Relaxed structures from a DFT study of the etch step CH3F(g) → CH3 (on 1 Al and 2 Ni) + F (on 1 Al) (CH3F breaking its C-F bond) on bare NiAl(110)

They can include metastable forms and reference structures, such as a clean host or a free molecule. Learned potentials proposed many of the starting structures, and made any amorphous part.

A slab (Al32CFH3Ni32), relaxed in r2SCAN+rVV10 with the first 32 atoms held:
69
Lattice="11.4299 0 0 -5.7149 8.0822 0 0 0 22.5" pbc="T T F"
Al 1.429 0 6
Al 4.286 0 6
Al 7.144 0 6
Al 10.001 0 6
Ni 0 2.021 6
Ni 2.857 2.021 6
Ni 5.715 2.021 6
Ni 8.572 2.021 6
Al -1.429 4.041 6
Al 1.429 4.041 6
Al 4.286 4.041 6
Al 7.144 4.041 6
Ni -2.857 6.062 6
Ni 0 6.062 6
Ni 2.857 6.062 6
Ni 5.715 6.062 6
Ni 0 0 8.021
Ni 2.857 0 8.021
Ni 5.715 0 8.021
Ni 8.572 0 8.021
Al -1.429 2.021 8.021
Al 1.429 2.021 8.021
Al 4.286 2.021 8.021
Al 7.144 2.021 8.021
Ni -2.857 4.041 8.021
Ni 0 4.041 8.021
Ni 2.858 4.041 8.021
Ni 5.715 4.041 8.021
Al -4.286 6.062 8.021
Al -1.429 6.062 8.021
Al 1.429 6.062 8.021
Al 4.286 6.062 8.021
Al 4.287 0.001 10.039
Al 10 0.002 10.037
Ni 0.001 2.021 10.008
Ni 2.856 2.019 10.009
Ni 5.717 2.02 10.009
Ni 8.571 2.023 10.009
Al -1.428 4.041 10.038
Al 1.427 4.042 10.033
Al 4.286 4.039 10.039
Al 7.145 4.043 10.033
Ni -2.857 6.062 10.007
Ni 0.001 6.062 10.008
Ni 2.868 6.062 10.026
Ni 5.702 6.062 10.022
Al -4.285 8.081 10.034
Al 1.428 8.081 10.035
Ni 2.857 0.003 11.941
Ni 5.716 0.003 11.942
Ni 0.001 4.039 11.941
Ni 2.853 4.043 11.931
Ni 5.719 4.043 11.933
Ni 8.572 4.039 11.941
Ni 2.857 8.08 11.933
Ni 5.714 8.079 11.934
Al 1.427 2.02 12.129
Al 4.286 2.026 12.131
Al 7.144 2.021 12.131
Al 10.002 2.016 12.129
Al -4.279 6.061 12.109
Al -1.429 6.063 12.127
Al 1.42 6.061 12.123
Al 4.286 6.059 12.235
F 4.203 6.029 14.448
H 5.387 7.621 14.916
H 6.03 5.996 15.34
C 5.152 6.638 15.321
H 4.671 6.698 16.294

A slab (Al32CFH3Ni32), relaxed in r2SCAN+rVV10 with the first 32 atoms held:
69
Lattice="11.4299 0 0 -5.7149 8.0822 0 0 0 22.5" pbc="T T F"
Al 1.429 0 6
Al 4.286 0 6
Al 7.144 0 6
Al 10.001 0 6
Ni 0 2.021 6
Ni 2.857 2.021 6
Ni 5.715 2.021 6
Ni 8.572 2.021 6
Al -1.429 4.041 6
Al 1.429 4.041 6
Al 4.286 4.041 6
Al 7.144 4.041 6
Ni -2.857 6.062 6
Ni 0 6.062 6
Ni 2.857 6.062 6
Ni 5.715 6.062 6
Ni 0 0 8.021
Ni 2.857 0 8.021
Ni 5.715 0 8.021
Ni 8.572 0 8.021
Al -1.429 2.021 8.021
Al 1.429 2.021 8.021
Al 4.286 2.021 8.021
Al 7.144 2.021 8.021
Ni -2.857 4.041 8.021
Ni 0 4.041 8.021
Ni 2.858 4.041 8.021
Ni 5.715 4.041 8.021
Al -4.286 6.062 8.021
Al -1.429 6.062 8.021
Al 1.429 6.062 8.021
Al 4.286 6.062 8.021
Al 4.286 0 10.038
Al 10.001 0.002 10.037
Ni 0.001 2.022 10.008
Ni 2.855 2.02 10.007
Ni 5.717 2.02 10.007
Ni 8.571 2.022 10.009
Al -1.429 4.041 10.04
Al 1.427 4.043 10.033
Al 4.286 4.04 10.037
Al 7.145 4.043 10.033
Ni -2.858 6.061 10.009
Ni 0.001 6.061 10.009
Ni 2.867 6.063 10.021
Ni 5.704 6.061 10.025
Al -4.285 8.08 10.033
Al 1.427 8.081 10.033
Ni 2.857 0 11.94
Ni 5.716 0 11.94
Ni 8.57 0 11.93
Ni 0.003 4.038 11.942
Ni 2.856 4.04 11.933
Ni 5.716 4.042 11.932
Ni 8.57 4.038 11.943
Ni -5.713 8.081 11.93
Al 1.43 2.019 12.129
Al 4.286 2.022 12.123
Al 7.142 2.02 12.13
Al 10.001 2.016 12.131
Al -4.281 6.06 12.121
Al -1.429 6.06 12.127
Al 1.424 6.06 12.121
Al 4.285 6.063 12.235
F 4.291 6.113 14.423
H 3.467 4.348 15.015
H 5.259 4.432 15.044
C 4.332 4.958 15.264
H 4.298 5.333 16.283
